Relaxed surfaces of CdMgCa2S4 (P2/m)

Miller indices refer to the conventional cell with roughly a = 6.8 Å, b = 3.9 Å, c = 6.7 Å, beta = 109.7°. A slab's termination, or an adsorbate's site, needn't be the most stable one. Unless it was free, the lattice is the bulk crystal's, which may come from another functional.

A (10-1) slab (6 Ca, 3 Cd, 3 Mg and 12 S atoms), relaxed in r2SCAN+rVV10 with the first 8 atoms held:
24
Lattice="3.9004 0 0 0 7.7468 0 0 0 28.8834" pbc="T T F"
S 0 0.135 13.01
Mg 1.95 1.965 13.036
Ca 1.95 5.839 13.036
S 0 3.796 13.061
S 1.95 2.045 15.698
Ca 0 0.057 15.786
Cd 0 3.931 15.786
S 1.95 5.817 15.873
S 0 3.975 7.459
S 0 7.592 7.494
Ca 1.95 1.9 7.563
Mg 1.95 5.783 7.742
Cd 0 0.016 10.219
Ca 0 3.868 10.268
S 1.95 5.859 10.253
S 1.95 1.888 10.355
S 0 4.071 18.549
S 0 7.727 18.522
Ca 1.95 2.032 18.555
Mg 1.95 5.888 18.586
Cd 0 0.124 21.146
Ca 0 4.006 21.31
S 1.95 6.004 21.254
S 1.95 1.976 21.41

A (111) slab (8 Ca, 4 Cd, 4 Mg and 16 S atoms), relaxed in r2SCAN+rVV10:
32
Lattice="7.7478 0 0 -0.0051 7.8049 0 0 0 23.4165" pbc="T T F"
S 7.609 0.039 7.452
S 3.961 3.875 7.501
S 7.619 3.867 7.507
S 3.936 0.033 7.642
Ca 1.92 1.954 7.577
Ca 1.926 5.855 7.604
Cd 5.791 5.862 7.732
Mg 5.763 1.946 7.799
Cd 3.79 3.903 10.24
Mg 3.802 0.001 10.289
S 5.675 1.919 10.313
Ca 7.696 3.905 10.313
Ca 7.685 7.803 10.274
S 1.971 1.916 10.352
S 1.954 5.891 10.388
S 5.653 5.886 10.365
S 3.708 7.771 13.029
Ca 5.719 1.953 13.104
S 3.697 3.941 13.065
S 7.74 3.939 13.103
Mg 1.866 5.856 13.128
Ca 5.725 5.859 13.143
S 0.01 7.776 13.051
Cd 1.878 1.955 13.177
Mg 7.652 3.911 15.618
Cd 7.619 7.8 15.684
Ca 3.742 0.003 15.813
Ca 3.748 3.903 15.839
S 1.731 5.825 15.775
S 1.707 1.983 15.915
S 5.796 1.99 15.909
S 5.806 5.819 15.965
